Relaxed surfaces of BiLiO4H2 (C2/m)

Miller indices refer to the conventional cell with roughly a = 9.7 Å, b = 3.3 Å, c = 5.4 Å, beta = 96.3°. A slab's termination, or an adsorbate's site, needn't be the most stable one. Unless it was free, the lattice is the bulk crystal's, which may come from another functional.

A (100) slab (3 Bi, 6 H, 3 Li and 12 O atoms), relaxed in r2SCAN+D4:
24
Lattice="3.2039 0 0 0 5.471 0 0 0 27.9501" pbc="T T F"
H 0 3.763 7.241
O 1.602 0.817 8.134
O 0 3.621 8.194
Bi 0 0.017 9.24
Li 1.602 2.724 9.243
O 0 1.846 10.288
O 1.602 4.609 10.33
H 0 1.647 11.254
H 1.602 4.094 11.965
O 0 1.096 12.876
O 1.602 3.893 12.932
Bi 1.602 0.25 13.975
Li 0 2.986 13.975
O 1.602 2.079 15.018
O 0 4.875 15.074
H 1.602 1.878 15.986
H 0 4.325 16.696
O 1.602 1.363 17.62
O 0 4.126 17.663
Bi 0 0.484 18.71
Li 1.602 3.248 18.707
O 0 2.351 19.757
O 1.602 5.155 19.816
H 0 2.209 20.709
